Relaxed surfaces of TaCu3Te4 (P-43m)

Miller indices refer to the conventional cell with roughly a = 5.9 Å. A slab's termination, or an adsorbate's site, needn't be the most stable one. Unless it was free, the lattice is the bulk crystal's, which may come from another functional.

A (100) slab (18 Cu, 6 Ta and 24 Te atoms), relaxed in r2SCAN+rVV10:
48
Lattice="8.3496 0 0 0 8.3496 0 0 0 32.6122" pbc="T T F"
Cu 0 0 7.825
Te 4.175 2.046 8.834
Te 4.175 6.303 8.834
Te 0 2.216 8.902
Te 0 6.134 8.902
Cu 2.128 2.067 10.404
Cu 6.222 2.067 10.404
Ta 4.175 4.175 10.36
Cu 2.128 6.283 10.404
Cu 6.222 6.283 10.404
Ta 0 0 10.455
Te 2.012 4.175 11.916
Te 6.338 4.175 11.916
Te 2.17 0 11.955
Te 6.18 0 11.955
Cu 4.175 4.175 13.336
Cu 0 0 13.365
Te 4.175 2.014 14.771
Te 0 2.164 14.784
Te 0 6.185 14.784
Te 4.175 6.336 14.771
Ta 0 0 16.313
Cu 2.091 2.084 16.306
Cu 6.259 2.084 16.306
Ta 4.175 4.175 16.299
Cu 2.091 6.266 16.306
Cu 6.259 6.266 16.306
Te 2.161 0 17.841
Te 6.189 0 17.841
Te 2.011 4.175 17.828
Te 6.339 4.175 17.828
Cu 4.175 4.175 19.247
Cu 0 0 19.276
Te 4.175 2.005 20.657
Te 0 2.163 20.697
Te 0 6.187 20.697
Te 4.175 6.345 20.657
Cu 2.108 2.047 22.209
Cu 6.242 2.047 22.209
Ta 4.175 4.175 22.157
Cu 2.108 6.303 22.209
Cu 6.242 6.303 22.209
Ta 0 0 22.252
Te 1.959 4.175 23.71
Te 6.391 4.175 23.71
Te 2.128 0 23.778
Te 6.221 0 23.778
Cu 4.175 4.175 24.787

A (100) slab (9 Cu, 3 Ta and 12 Te atoms), relaxed in r2SCAN+rVV10 with the first 11 atoms held:
24
Lattice="5.9041 0 0 0 5.9041 0 0 0 31.1898" pbc="T T F"
Te 1.53 1.53 11.932
Te 4.374 4.374 11.932
Cu 0 0 13.354
Te 4.374 1.53 14.777
Te 1.53 4.374 14.777
Ta 0 0 16.306
Cu 2.952 0 16.306
Cu 0 2.952 16.306
Te 1.53 1.53 17.836
Te 4.374 4.374 17.836
Cu 0 0 19.258
Cu 0 0 7.788
Te 4.331 1.573 8.837
Te 1.573 4.331 8.837
Ta 0 0 10.421
Cu 2.952 0 10.389
Cu 0 2.952 10.389
Te 4.366 1.538 20.651
Te 1.538 4.366 20.651
Ta 0 0 22.186
Cu 2.952 0 22.201
Cu 0 2.952 22.201
Te 1.487 1.487 23.732
Te 4.417 4.417 23.732

A (110) slab (9 Cu, 3 Ta and 12 Te atoms), relaxed in r2SCAN+rVV10:
24
Lattice="5.9041 0 0 0 8.3496 0 0 0 27.576" pbc="T T F"
Te 1.531 0.003 7.425
Cu 0.14 1.979 7.911
Te 4.395 6.21 9.545
Cu 2.941 0.008 9.605
Ta 5.893 8.343 9.613
Te 4.321 2.213 9.673
Te 1.512 4.192 11.623
Cu 0.01 2.081 11.709
Cu 5.855 6.273 11.678
Te 1.523 8.339 11.778
Te 4.37 2.019 13.788
Cu 2.936 4.181 13.788
Ta 5.891 4.19 13.788
Te 4.358 6.345 13.788
Te 1.523 8.339 15.798
Cu 0.01 2.081 15.867
Cu 5.855 6.273 15.898
Te 1.512 4.192 15.953
Te 4.321 2.213 17.903
Cu 2.941 0.008 17.971
Te 4.395 6.21 18.031
Ta 5.893 8.343 17.963
Cu 0.14 1.979 19.665
Te 1.531 0.003 20.151

A (311) slab (18 Cu, 6 Ta and 24 Te atoms), relaxed in r2SCAN+rVV10 with the first 20 atoms held:
48
Lattice="8.3496 0 0 4.1748 13.8463 0 0 0 25.7101" pbc="T T F"
Te 2.163 4.383 11.01
Te 6.186 4.383 11.01
Te 8.35 11.283 11.14
Te 4.175 11.42 11.075
Cu 4.175 0 11.504
Cu 2.087 6.923 11.504
Cu 6.262 6.923 11.504
Ta 8.35 5.035 12.394
Te 2.012 0.607 12.79
Te 6.338 0.607 12.79
Te 4.175 7.507 12.92
Te 8.35 7.644 12.855
Cu 2.087 3.147 13.284
Cu 6.262 3.147 13.284
Cu 4.175 10.07 13.284
Ta 4.175 1.259 14.174
Te 4.175 3.868 14.635
Te 6.338 10.677 14.571
Te 10.361 10.677 14.571
Te 8.35 3.731 14.7
Te 6.209 11.957 7.431
Te 10.491 11.957 7.431
Te 8.35 1.883 8.21
Cu 4.175 7.669 8.274
Cu 2.009 0.44 8.37
Cu 6.341 0.44 8.37
Ta 8.35 12.594 8.811
Te 6.396 8.173 9.228
Te 10.304 8.173 9.228
Te 4.175 1.386 9.309
Cu 6.252 10.734 9.702
Cu 10.447 10.734 9.702
Cu 8.35 3.508 10.058
Ta 4.175 8.83 10.632
Cu 8.35 6.303 15.076
Cu 6.223 13.229 15.064
Cu 10.476 13.229 15.064
Ta 4.175 11.325 15.984
Te 2.151 6.851 16.419
Te 6.198 6.851 16.419
Te 8.35 0.052 16.484
Te 8.35 13.716 16.504
Cu 4.175 2.333 16.574
Cu 6.254 9.414 16.845
Cu 10.445 9.414 16.845
Ta 8.35 7.583 17.646
Te 4.175 10.045 18.263
Te 8.35 10.08 18.259

A (111) slab (12 Cu, 4 Ta and 16 Te atoms), relaxed in r2SCAN+rVV10 with the first 16 atoms held:
32
Lattice="8.3496 0 0 4.1748 7.231 0 0 0 26.8305" pbc="T T F"
Cu 4.175 0 10.859
Cu 2.087 3.615 10.859
Cu 6.262 3.615 10.859
Te 2.012 1.161 11.68
Te 6.338 1.161 11.68
Te 4.175 4.908 11.68
Te 8.35 4.821 11.804
Ta 4.175 2.41 12.563
Cu 2.087 1.205 14.267
Cu 6.262 1.205 14.267
Cu 4.175 4.821 14.267
Te 8.35 2.498 15.089
Te 6.338 5.982 15.089
Te 10.361 5.982 15.089
Te 4.175 2.41 15.212
Ta 0 0 15.972
Te 0 0 7.112
Cu 8.35 2.34 7.908
Cu 6.202 6.061 7.908
Cu 10.498 6.061 7.908
Te 4.175 0.115 8.269
Te 2.187 3.558 8.269
Te 6.163 3.558 8.269
Ta 8.35 4.821 9.148
Cu 8.35 2.425 17.675
Cu 6.275 6.018 17.675
Cu 10.424 6.018 17.675
Te 0 0 18.625
Te 4.175 0.071 18.579
Te 2.148 3.58 18.579
Te 6.201 3.58 18.579
Ta 8.35 4.821 19.293
